Relaxed structures from a DFT study of a neutral P atom on Si's site in H-covered Si(001)-2×1, strained by +3.0% in its plane

They can include metastable forms and reference structures, such as a clean host or a free molecule. Learned potentials proposed many of the starting structures, and made any amorphous part.

A slab (H48PSi223, net moment 1 μB), relaxed in r2SCAN+rVV10 with the first 64 atoms held:
272
Lattice="15.836 0 0 0 15.836 0 0 0 32.5" pbc="T T F"
H 1.154 1.98 6
H 2.805 1.98 6
H 5.113 1.98 6
H 6.764 1.98 6
H 9.072 1.98 6
H 10.723 1.98 6
H 13.031 1.98 6
H 14.682 1.98 6
H 1.154 5.939 6
H 2.805 5.939 6
H 5.113 5.939 6
H 6.764 5.939 6
H 9.072 5.939 6
H 10.723 5.939 6
H 13.031 5.939 6
H 14.682 5.939 6
H 1.154 9.898 6
H 2.805 9.898 6
H 5.113 9.898 6
H 6.764 9.898 6
H 9.072 9.898 6
H 10.723 9.898 6
H 13.031 9.898 6
H 14.682 9.898 6
H 1.154 13.857 6
H 2.805 13.857 6
H 5.113 13.857 6
H 6.764 13.857 6
H 9.072 13.857 6
H 10.723 13.857 6
H 13.031 13.857 6
H 14.682 13.857 6
Si 0 1.98 6.942
Si 3.959 1.98 6.942
Si 7.918 1.98 6.942
Si 11.877 1.98 6.942
Si 0 5.939 6.942
Si 3.959 5.939 6.942
Si 7.918 5.939 6.942
Si 11.877 5.939 6.942
Si 0 9.898 6.942
Si 3.959 9.898 6.942
Si 7.918 9.898 6.942
Si 11.877 9.898 6.942
Si 0 13.857 6.942
Si 3.959 13.857 6.942
Si 7.918 13.857 6.942
Si 11.877 13.857 6.942
Si 0 0 8.273
Si 3.959 0 8.273
Si 7.918 0 8.273
Si 11.877 0 8.273
Si 0 3.959 8.273
Si 3.959 3.959 8.273
Si 7.918 3.959 8.273
Si 11.877 3.959 8.273
Si 0 7.918 8.273
Si 3.959 7.918 8.273
Si 7.918 7.918 8.273
Si 11.877 7.918 8.273
Si 0 11.877 8.273
Si 3.959 11.877 8.273
Si 7.918 11.877 8.273
Si 11.877 11.877 8.273
Si 1.98 -0.001 9.598
Si 5.939 0 9.604
Si 9.898 0 9.597
Si 13.856 0 9.604
Si 1.98 3.959 9.597
Si 5.939 3.959 9.604
Si 9.898 3.959 9.597
Si 13.856 3.959 9.604
Si 1.98 7.918 9.598
Si 5.939 7.918 9.603
Si 9.898 7.918 9.597
Si 13.856 7.918 9.604
Si 1.979 11.878 9.598
Si 5.939 11.877 9.604
Si 9.898 11.877 9.597
Si 13.856 11.877 9.604
Si 1.98 1.979 10.922
Si 5.939 1.979 10.934
Si 9.898 1.979 10.921
Si 13.856 1.979 10.933
Si 1.98 5.938 10.922
Si 5.939 5.939 10.933
Si 9.898 5.939 10.921
Si 13.856 5.938 10.933
Si 1.98 9.898 10.922
Si 5.939 9.898 10.934
Si 9.898 9.898 10.921
Si 13.856 9.898 10.933
Si 1.98 13.857 10.926
Si 5.939 13.857 10.935
Si 9.897 13.857 10.923
Si 13.856 13.857 10.934
Si 0.007 1.979 12.255
Si 3.953 1.979 12.255
Si 7.926 1.979 12.255
Si 11.869 1.979 12.255
Si 0.007 5.938 12.255
Si 3.953 5.939 12.255
Si 7.926 5.938 12.255
Si 11.87 5.939 12.254
Si 0.006 9.898 12.255
Si 3.953 9.898 12.255
Si 7.926 9.898 12.255
Si 11.869 9.898 12.255
Si 0.004 13.856 12.259
Si 3.955 13.857 12.259
Si 7.925 13.856 12.257
Si 11.87 13.857 12.257
Si 0.007 0.001 13.585
Si 3.952 0.002 13.585
Si 7.929 0.001 13.584
Si 11.866 0.001 13.584
Si 0.01 3.958 13.582
Si 3.949 3.959 13.582
Si 7.928 3.959 13.582
Si 11.867 3.959 13.582
Si 0.01 7.918 13.582
Si 3.949 7.919 13.582
Si 7.928 7.918 13.582
Si 11.867 7.918 13.582
Si 0.007 11.875 13.585
Si 3.952 11.876 13.585
Si 7.929 11.876 13.584
Si 11.866 11.876 13.584
Si 1.979 -0.001 14.93
Si 5.942 0.003 14.891
Si 9.898 0 14.935
Si 13.853 0.002 14.891
Si 1.98 3.958 14.93
Si 5.939 3.958 14.885
Si 9.898 3.958 14.932
Si 13.856 3.958 14.885
Si 1.98 7.919 14.93
Si 5.939 7.919 14.885
Si 9.898 7.919 14.932
Si 13.856 7.919 14.885
Si 1.98 11.878 14.93
Si 5.942 11.875 14.891
Si 9.898 11.878 14.935
Si 13.853 11.874 14.891
Si 5.942 1.984 16.21
Si 13.853 1.984 16.21
Si 5.935 5.939 16.199
Si 13.86 5.938 16.199
Si 5.942 9.893 16.21
Si 13.853 9.893 16.21
Si 5.939 13.857 16.204
Si 13.856 13.856 16.204
Si 1.98 1.978 16.266
Si 9.898 1.981 16.272
Si 1.98 5.939 16.265
Si 9.898 5.939 16.267
Si 1.98 9.899 16.266
Si 9.897 9.896 16.272
Si 1.98 13.857 16.268
Si 9.897 13.857 16.273
Si 3.993 1.976 17.558
Si 7.891 1.981 17.571
Si 11.905 1.981 17.571
Si 15.802 1.976 17.558
Si 3.993 5.939 17.556
Si 7.879 5.939 17.553
Si 11.916 5.938 17.553
Si 15.802 5.938 17.556
Si 3.993 9.901 17.558
Si 7.891 9.896 17.571
Si 11.905 9.896 17.571
Si 15.802 9.9 17.558
Si 3.995 13.857 17.559
Si 7.882 13.856 17.563
Si 11.913 13.857 17.563
Si 15.8 13.857 17.559
Si 4.007 -0.001 18.886
Si 7.868 -0.001 18.891
Si 11.927 -0.001 18.891
Si 4.001 3.957 18.879
Si 7.861 3.972 18.89
Si 11.935 3.972 18.891
Si 15.793 3.957 18.879
Si 4.002 7.92 18.879
Si 7.861 7.905 18.89
Si 11.935 7.905 18.89
Si 15.794 7.92 18.879
Si 4.008 11.879 18.886
Si 7.868 11.878 18.891
Si 11.927 11.878 18.892
Si 15.788 11.878 18.886
Si 15.787 15.834 18.887
Si 9.897 3.949 20.097
Si 1.979 3.957 20.101
Si 1.98 7.92 20.101
Si 9.898 7.928 20.097
Si 1.98 11.879 20.1
Si 9.897 11.881 20.098
Si 1.979 15.834 20.1
Si 9.898 15.832 20.098
Si 5.928 3.949 20.308
Si 13.868 3.949 20.309
Si 5.928 7.928 20.309
Si 13.868 7.928 20.309
Si 5.936 11.881 20.318
Si 13.859 11.881 20.318
Si 5.936 15.832 20.318
Si 13.859 15.832 20.318
P 9.898 5.938 21.316
Si 1.98 1.977 21.38
Si 9.897 1.973 21.378
Si 1.98 5.938 21.378
Si 1.98 9.9 21.38
Si 9.898 9.904 21.378
Si 1.98 13.857 21.384
Si 9.898 13.857 21.377
Si 5.936 5.938 21.647
Si 13.859 5.939 21.647
Si 5.932 1.975 21.685
Si 13.863 1.975 21.685
Si 5.932 9.902 21.685
Si 13.863 9.902 21.685
Si 5.938 13.856 21.693
Si 13.857 13.857 21.693
Si 8.088 5.938 22.793
Si 11.708 5.938 22.793
Si 0.136 1.977 22.873
Si 3.824 1.977 22.873
Si 8.046 1.966 22.858
Si 11.749 1.966 22.858
Si 0.126 5.938 22.875
Si 3.833 5.938 22.875
Si 0.136 9.9 22.873
Si 3.824 9.9 22.873
Si 8.047 9.911 22.858
Si 11.749 9.911 22.858
Si 0.134 13.856 22.875
Si 3.826 13.856 22.875
Si 8.053 13.856 22.868
Si 11.742 13.856 22.869
Si 3.189 -0.001 24.05
Si 0.77 3.958 24.045
Si 3.19 3.959 24.045
Si 8.697 3.959 23.975
Si 11.098 3.959 23.975
Si 0.77 7.918 24.045
Si 3.19 7.919 24.044
Si 8.697 7.917 23.975
Si 11.098 7.917 23.975
Si 3.189 11.878 24.05
Si 8.69 11.88 24.038
Si 11.105 11.88 24.038
Si 8.69 15.833 24.038
Si 11.105 15.833 24.038
Si 0.771 -0.001 24.05
Si 0.771 11.878 24.05
H 8.19 0.009 25.446
H 11.605 0.009 25.446
H 8.174 4.072 25.37
H 11.621 4.073 25.37
H 8.174 7.804 25.37
H 11.62 7.804 25.37
H 8.19 11.867 25.446
H 11.605 11.867 25.446
H 0.275 0.002 25.459
H 3.685 0.003 25.459
H 0.281 3.96 25.457
H 3.68 3.96 25.456
H 0.281 7.917 25.457
H 3.679 7.917 25.456
H 0.275 11.874 25.459
H 3.685 11.874 25.459

A slab (H48PSi223, net moment 0.7 μB), relaxed in r2SCAN+rVV10 with the first 64 atoms held:
272
Lattice="15.836 0 0 0 15.836 0 0 0 32.5" pbc="T T F"
H 1.154 1.98 6
H 2.805 1.98 6
H 5.113 1.98 6
H 6.764 1.98 6
H 9.072 1.98 6
H 10.723 1.98 6
H 13.031 1.98 6
H 14.682 1.98 6
H 1.154 5.939 6
H 2.805 5.939 6
H 5.113 5.939 6
H 6.764 5.939 6
H 9.072 5.939 6
H 10.723 5.939 6
H 13.031 5.939 6
H 14.682 5.939 6
H 1.154 9.898 6
H 2.805 9.898 6
H 5.113 9.898 6
H 6.764 9.898 6
H 9.072 9.898 6
H 10.723 9.898 6
H 13.031 9.898 6
H 14.682 9.898 6
H 1.154 13.857 6
H 2.805 13.857 6
H 5.113 13.857 6
H 6.764 13.857 6
H 9.072 13.857 6
H 10.723 13.857 6
H 13.031 13.857 6
H 14.682 13.857 6
Si 0 1.98 6.942
Si 3.959 1.98 6.942
Si 7.918 1.98 6.942
Si 11.877 1.98 6.942
Si 0 5.939 6.942
Si 3.959 5.939 6.942
Si 7.918 5.939 6.942
Si 11.877 5.939 6.942
Si 0 9.898 6.942
Si 3.959 9.898 6.942
Si 7.918 9.898 6.942
Si 11.877 9.898 6.942
Si 0 13.857 6.942
Si 3.959 13.857 6.942
Si 7.918 13.857 6.942
Si 11.877 13.857 6.942
Si 0 0 8.273
Si 3.959 0 8.273
Si 7.918 0 8.273
Si 11.877 0 8.273
Si 0 3.959 8.273
Si 3.959 3.959 8.273
Si 7.918 3.959 8.273
Si 11.877 3.959 8.273
Si 0 7.918 8.273
Si 3.959 7.918 8.273
Si 7.918 7.918 8.273
Si 11.877 7.918 8.273
Si 0 11.877 8.273
Si 3.959 11.877 8.273
Si 7.918 11.877 8.273
Si 11.877 11.877 8.273
Si 1.979 0 9.597
Si 5.939 0 9.604
Si 9.898 0 9.597
Si 13.857 0 9.607
Si 1.979 3.959 9.596
Si 5.939 3.959 9.604
Si 9.898 3.959 9.597
Si 13.857 3.959 9.604
Si 1.979 7.918 9.596
Si 5.939 7.918 9.603
Si 9.898 7.918 9.596
Si 13.857 7.918 9.604
Si 1.979 11.877 9.597
Si 5.938 11.877 9.604
Si 9.898 11.877 9.597
Si 13.856 11.877 9.604
Si 1.979 1.98 10.92
Si 5.939 1.98 10.934
Si 9.898 1.98 10.921
Si 13.856 1.982 10.937
Si 1.979 5.939 10.92
Si 5.939 5.939 10.933
Si 9.898 5.939 10.92
Si 13.857 5.939 10.935
Si 1.979 9.897 10.92
Si 5.939 9.897 10.933
Si 9.898 9.897 10.92
Si 13.856 9.897 10.935
Si 1.979 13.856 10.92
Si 5.939 13.856 10.934
Si 9.898 13.856 10.921
Si 13.857 13.854 10.937
Si 0.009 1.982 12.257
Si 3.95 1.98 12.253
Si 7.927 1.98 12.254
Si 11.868 1.982 12.257
Si 0.008 5.939 12.255
Si 3.951 5.938 12.253
Si 7.926 5.938 12.253
Si 11.869 5.939 12.255
Si 0.008 9.897 12.255
Si 3.951 9.898 12.253
Si 7.926 9.898 12.253
Si 11.869 9.897 12.255
Si 0.009 13.854 12.257
Si 3.95 13.857 12.253
Si 7.927 13.856 12.254
Si 11.868 13.854 12.257
Si 0.01 0 13.58
Si 3.947 0 13.579
Si 7.931 0 13.58
Si 11.867 0 13.58
Si 0.013 3.963 13.586
Si 3.947 3.96 13.58
Si 7.931 3.96 13.58
Si 11.864 3.963 13.586
Si 0.01 7.918 13.582
Si 3.947 7.918 13.579
Si 7.931 7.918 13.579
Si 11.867 7.918 13.582
Si 0.013 11.873 13.586
Si 3.946 11.877 13.58
Si 7.931 11.876 13.58
Si 11.864 11.873 13.586
Si 1.978 0 14.928
Si 5.939 0 14.876
Si 9.899 0 14.929
Si 13.857 0 14.881
Si 1.984 3.963 14.938
Si 5.939 3.955 14.875
Si 9.893 3.963 14.938
Si 13.857 3.959 14.883
Si 1.98 7.918 14.93
Si 5.939 7.918 14.875
Si 9.897 7.918 14.93
Si 13.857 7.918 14.882
Si 1.984 11.873 14.938
Si 5.939 11.882 14.875
Si 9.893 11.873 14.938
Si 13.856 11.877 14.883
Si 5.939 1.978 16.194
Si 13.857 1.979 16.197
Si 5.939 5.937 16.187
Si 13.857 5.939 16.197
Si 5.939 9.899 16.187
Si 13.857 9.897 16.197
Si 5.938 13.858 16.194
Si 13.856 13.857 16.197
Si 1.975 1.979 16.268
Si 9.902 1.979 16.268
Si 1.979 5.949 16.278
Si 9.898 5.949 16.278
Si 1.979 9.887 16.278
Si 9.898 9.888 16.278
Si 1.975 13.858 16.268
Si 9.902 13.858 16.268
Si 3.995 1.974 17.547
Si 7.882 1.974 17.547
Si 3.995 13.862 17.547
Si 7.882 13.862 17.547
Si 11.918 1.978 17.557
Si 15.796 1.977 17.557
Si 4.013 5.927 17.557
Si 7.865 5.927 17.557
Si 11.918 5.937 17.558
Si 15.795 5.937 17.558
Si 4.013 9.909 17.557
Si 7.865 9.909 17.557
Si 11.918 9.899 17.558
Si 15.795 9.899 17.558
Si 11.918 13.859 17.557
Si 15.795 13.858 17.557
Si 4.007 0 18.878
Si 7.87 0 18.877
Si 11.932 0 18.886
Si 15.781 0 18.886
Si 4.002 3.949 18.876
Si 7.875 3.949 18.876
Si 11.932 3.957 18.882
Si 15.781 3.957 18.882
Si 4.011 7.918 18.873
Si 7.866 7.918 18.873
Si 11.93 7.918 18.876
Si 15.783 7.918 18.876
Si 4.003 11.887 18.876
Si 7.875 11.887 18.876
Si 11.933 11.879 18.882
Si 15.781 11.879 18.882
Si 1.978 0 20.09
Si 9.899 0 20.09
Si 1.975 3.953 20.089
Si 9.902 3.953 20.089
Si 1.979 7.918 20.096
Si 9.898 7.918 20.096
Si 1.975 11.883 20.089
Si 9.902 11.883 20.089
Si 5.939 0 20.299
Si 13.857 0 20.325
Si 5.939 3.956 20.285
Si 13.857 3.957 20.319
P 5.938 7.918 20.288
Si 13.857 7.918 20.321
Si 5.939 11.88 20.285
Si 13.857 11.879 20.319
Si 1.98 1.976 21.369
Si 9.897 1.976 21.369
Si 1.97 5.935 21.357
Si 9.907 5.936 21.357
Si 1.97 9.901 21.357
Si 9.907 9.901 21.357
Si 1.98 13.86 21.369
Si 9.897 13.86 21.369
Si 5.939 1.98 21.677
Si 13.857 1.982 21.695
Si 5.938 5.948 21.654
Si 13.857 5.937 21.686
Si 5.939 9.888 21.654
Si 13.857 9.899 21.686
Si 5.939 13.856 21.677
Si 13.857 13.854 21.695
Si 3.819 5.958 22.833
Si 8.058 5.958 22.833
Si 3.819 9.877 22.833
Si 8.058 9.877 22.833
Si 0.142 1.98 22.87
Si 3.831 1.975 22.852
Si 8.046 1.975 22.852
Si 11.735 1.98 22.87
Si 0.138 5.94 22.863
Si 11.74 5.94 22.863
Si 0.138 9.896 22.863
Si 11.74 9.896 22.863
Si 0.142 13.855 22.87
Si 3.831 13.86 22.852
Si 8.046 13.86 22.852
Si 11.735 13.855 22.87
Si 0.782 0 24.04
Si 3.199 0 24.034
Si 8.678 0 24.034
Si 11.095 0 24.04
Si 0.797 3.965 24.029
Si 3.219 3.965 24.01
Si 8.659 3.965 24.01
Si 11.08 3.965 24.029
Si 0.777 7.918 24.033
Si 3.193 7.918 24.027
Si 8.684 7.918 24.028
Si 11.1 7.918 24.033
Si 0.797 11.871 24.029
Si 3.218 11.871 24.009
Si 8.659 11.871 24.009
Si 11.08 11.871 24.029
H 3.704 0 25.44
H 8.173 -0.001 25.44
H 0.328 3.974 25.447
H 3.728 3.991 25.414
H 8.149 3.991 25.414
H 11.549 3.974 25.447
H 0.294 7.918 25.447
H 3.71 7.918 25.429
H 8.167 7.918 25.429
H 11.584 7.918 25.446
H 3.728 11.845 25.413
H 8.15 11.844 25.414
H 0.327 11.861 25.448
H 11.55 11.861 25.447
H 0.295 0 25.453
H 11.582 0 25.452

A slab (H48PSi223, net moment 0.9 μB), relaxed in r2SCAN+rVV10 with the first 64 atoms held:
272
Lattice="15.836 0 0 0 15.836 0 0 0 32.5" pbc="T T F"
H 1.154 1.98 6
H 2.805 1.98 6
H 5.113 1.98 6
H 6.764 1.98 6
H 9.072 1.98 6
H 10.723 1.98 6
H 13.031 1.98 6
H 14.682 1.98 6
H 1.154 5.939 6
H 2.805 5.939 6
H 5.113 5.939 6
H 6.764 5.939 6
H 9.072 5.939 6
H 10.723 5.939 6
H 13.031 5.939 6
H 14.682 5.939 6
H 1.154 9.898 6
H 2.805 9.898 6
H 5.113 9.898 6
H 6.764 9.898 6
H 9.072 9.898 6
H 10.723 9.898 6
H 13.031 9.898 6
H 14.682 9.898 6
H 1.154 13.857 6
H 2.805 13.857 6
H 5.113 13.857 6
H 6.764 13.857 6
H 9.072 13.857 6
H 10.723 13.857 6
H 13.031 13.857 6
H 14.682 13.857 6
Si 0 1.98 6.942
Si 3.959 1.98 6.942
Si 7.918 1.98 6.942
Si 11.877 1.98 6.942
Si 0 5.939 6.942
Si 3.959 5.939 6.942
Si 7.918 5.939 6.942
Si 11.877 5.939 6.942
Si 0 9.898 6.942
Si 3.959 9.898 6.942
Si 7.918 9.898 6.942
Si 11.877 9.898 6.942
Si 0 13.857 6.942
Si 3.959 13.857 6.942
Si 7.918 13.857 6.942
Si 11.877 13.857 6.942
Si 0 0 8.273
Si 3.959 0 8.273
Si 7.918 0 8.273
Si 11.877 0 8.273
Si 0 3.959 8.273
Si 3.959 3.959 8.273
Si 7.918 3.959 8.273
Si 11.877 3.959 8.273
Si 0 7.918 8.273
Si 3.959 7.918 8.273
Si 7.918 7.918 8.273
Si 11.877 7.918 8.273
Si 0 11.877 8.273
Si 3.959 11.877 8.273
Si 7.918 11.877 8.273
Si 11.877 11.877 8.273
Si 1.98 0 9.601
Si 5.938 0 9.604
Si 9.898 0 9.597
Si 13.857 0 9.604
Si 1.98 3.959 9.598
Si 5.939 3.959 9.603
Si 9.898 3.959 9.596
Si 13.856 3.959 9.603
Si 1.98 7.918 9.598
Si 5.939 7.918 9.603
Si 9.898 7.918 9.596
Si 13.856 7.918 9.603
Si 1.979 11.877 9.598
Si 5.939 11.877 9.603
Si 9.898 11.877 9.596
Si 13.856 11.877 9.603
Si 1.979 1.983 10.925
Si 5.938 1.98 10.934
Si 9.898 1.98 10.921
Si 13.857 1.98 10.933
Si 1.98 5.939 10.922
Si 5.938 5.939 10.933
Si 9.898 5.939 10.92
Si 13.857 5.939 10.933
Si 1.979 9.897 10.922
Si 5.938 9.897 10.933
Si 9.898 9.897 10.92
Si 13.857 9.897 10.933
Si 1.98 13.854 10.925
Si 5.938 13.856 10.934
Si 9.898 13.856 10.922
Si 13.857 13.856 10.933
Si 0.005 1.982 12.258
Si 3.954 1.983 12.258
Si 7.925 1.98 12.254
Si 11.87 1.98 12.254
Si 0.006 5.939 12.255
Si 3.953 5.939 12.255
Si 7.926 5.938 12.253
Si 11.87 5.938 12.253
Si 0.006 9.897 12.255
Si 3.953 9.897 12.255
Si 7.926 9.898 12.253
Si 11.869 9.898 12.253
Si 0.005 13.853 12.258
Si 3.954 13.854 12.258
Si 7.925 13.856 12.254
Si 11.87 13.856 12.254
Si 0.01 0 13.581
Si 3.949 0 13.581
Si 7.928 0 13.581
Si 11.867 0 13.58
Si 0.007 3.963 13.587
Si 3.952 3.964 13.587
Si 7.928 3.96 13.581
Si 11.867 3.96 13.581
Si 0.01 7.918 13.582
Si 3.949 7.918 13.582
Si 7.928 7.918 13.579
Si 11.867 7.918 13.579
Si 0.007 11.872 13.587
Si 3.952 11.873 13.587
Si 7.928 11.876 13.581
Si 11.867 11.876 13.582
Si 1.98 0 14.929
Si 5.938 0 14.881
Si 9.898 0 14.928
Si 13.857 0 14.881
Si 1.98 3.96 14.931
Si 5.945 3.964 14.891
Si 9.898 3.955 14.928
Si 13.851 3.964 14.891
Si 1.98 7.918 14.929
Si 5.94 7.918 14.882
Si 9.898 7.918 14.926
Si 13.855 7.918 14.882
Si 1.979 11.876 14.931
Si 5.944 11.872 14.891
Si 9.897 11.881 14.928
Si 13.85 11.872 14.891
Si 5.937 1.979 16.199
Si 13.858 1.979 16.199
Si 5.941 5.95 16.21
Si 13.854 5.949 16.21
Si 5.941 9.887 16.21
Si 13.854 9.886 16.211
Si 5.937 13.857 16.199
Si 13.858 13.857 16.199
Si 1.98 1.98 16.266
Si 9.898 1.978 16.268
Si 1.98 5.939 16.266
Si 9.898 5.938 16.261
Si 1.98 9.897 16.266
Si 9.898 9.898 16.261
Si 1.979 13.857 16.266
Si 9.898 13.858 16.268
Si 3.995 1.979 17.555
Si 7.88 1.975 17.553
Si 11.915 1.975 17.553
Si 15.801 1.979 17.555
Si 3.994 5.938 17.557
Si 7.897 5.93 17.564
Si 11.898 5.93 17.564
Si 15.802 5.937 17.557
Si 3.994 9.899 17.557
Si 7.897 9.906 17.564
Si 11.898 9.906 17.564
Si 15.802 9.899 17.557
Si 3.994 13.858 17.555
Si 7.88 13.862 17.553
Si 11.915 13.862 17.553
Si 15.801 13.857 17.555
Si 4.007 0 18.881
Si 7.866 0 18.883
Si 11.93 0 18.883
Si 15.788 0 18.881
Si 4.006 3.958 18.88
Si 7.86 3.95 18.881
Si 11.935 3.95 18.881
Si 15.789 3.957 18.88
Si 4.009 7.918 18.874
Si 7.876 7.918 18.888
Si 11.919 7.918 18.889
Si 15.787 7.918 18.874
Si 4.006 11.879 18.88
Si 7.861 11.886 18.881
Si 11.935 11.886 18.881
Si 15.789 11.878 18.88
Si 1.979 0 20.095
Si 9.898 0 20.087
Si 1.979 3.957 20.096
Si 9.897 3.957 20.071
Si 1.98 7.918 20.099
P 9.898 7.918 20.089
Si 1.98 11.879 20.096
Si 9.898 11.879 20.071
Si 5.935 0 20.311
Si 13.86 0 20.311
Si 5.933 3.955 20.311
Si 13.862 3.955 20.311
Si 5.935 7.918 20.321
Si 13.861 7.918 20.321
Si 5.933 11.881 20.311
Si 13.862 11.881 20.311
Si 9.898 5.949 21.34
Si 9.898 9.888 21.34
Si 1.98 1.978 21.375
Si 9.897 1.981 21.365
Si 1.98 5.937 21.374
Si 1.98 9.899 21.374
Si 1.98 13.858 21.375
Si 9.898 13.855 21.365
Si 5.934 1.977 21.681
Si 13.861 1.977 21.682
Si 5.925 5.936 21.673
Si 13.87 5.937 21.674
Si 5.925 9.899 21.673
Si 13.87 9.9 21.674
Si 5.934 13.859 21.681
Si 13.861 13.859 21.682
Si 8.045 5.962 22.825
Si 11.75 5.962 22.825
Si 8.045 9.874 22.825
Si 11.75 9.874 22.825
Si 0.135 1.978 22.868
Si 3.825 1.978 22.867
Si 8.05 1.978 22.852
Si 11.745 1.978 22.852
Si 0.138 5.938 22.87
Si 3.821 5.939 22.87
Si 0.138 9.897 22.87
Si 3.821 9.897 22.87
Si 0.135 13.857 22.868
Si 3.825 13.858 22.867
Si 8.05 13.858 22.852
Si 11.745 13.858 22.852
Si 0.771 0 24.043
Si 3.189 0 24.042
Si 8.69 0 24.027
Si 11.105 0 24.026
Si 0.771 3.957 24.041
Si 3.189 3.957 24.041
Si 8.692 3.975 23.983
Si 11.103 3.975 23.982
Si 0.771 7.918 24.043
Si 3.189 7.918 24.043
Si 8.69 7.918 24.019
Si 11.105 7.918 24.018
Si 0.771 11.879 24.042
Si 3.189 11.879 24.041
Si 8.692 11.86 23.983
Si 11.103 11.86 23.983
H 8.192 0 25.435
H 11.603 0 25.435
H 8.197 4.033 25.391
H 11.598 4.033 25.391
H 8.18 7.918 25.422
H 11.614 7.918 25.422
H 8.197 11.803 25.391
H 11.597 11.802 25.391
H 0.275 0 25.452
H 3.685 0 25.452
H 0.278 3.96 25.452
H 3.684 3.961 25.451
H 0.277 7.918 25.453
H 3.685 7.918 25.452
H 0.277 11.875 25.452
H 3.683 11.875 25.451
